Relaxed structures from a DFT study of gaseous FeCp(CO); name: carbonyl(cyclopentadienyl)iron

They can include metastable forms and fragments. An ion may have rearranged or come apart. Learned potentials proposed many of the starting structures.

The neutral form of FeCp(CO) (6 C, 1 Fe, 5 H and 1 O atoms, quartet), relaxed in ωB97X-D3(BJ):
13
pbc="F F F"
Fe -0.845 0.845 -0.156
C 1.235 -0.164 0.012
C 0.516 -0.309 1.228
C -0.697 -1.008 0.946
C -0.72 -1.292 -0.457
C 0.478 -0.765 -1.028
H 2.193 0.342 -0.106
H 0.84 0.045 2.207
H -1.443 -1.323 1.676
H -1.488 -1.861 -0.984
H 0.768 -0.821 -2.077
C -0.556 2.61 -0.518
O -0.282 3.699 -0.744

The anion of FeCp(CO) (6 C, 1 Fe, 5 H and 1 O atoms, charge -1, triplet), relaxed in ωB97X-D3(BJ):
13
pbc="F F F"
Fe -0.389 0.386 -1.059
C -0.513 1.031 0.993
C -1.059 -0.294 0.964
C 0.004 -1.194 0.673
C 1.194 -0.443 0.509
C 0.886 0.934 0.697
H -1.054 1.944 1.251
H -2.094 -0.571 1.173
H -0.092 -2.275 0.55
H 2.172 -0.846 0.238
H 1.599 1.759 0.667
C -0.345 -0.058 -2.754
O -0.309 -0.372 -3.902
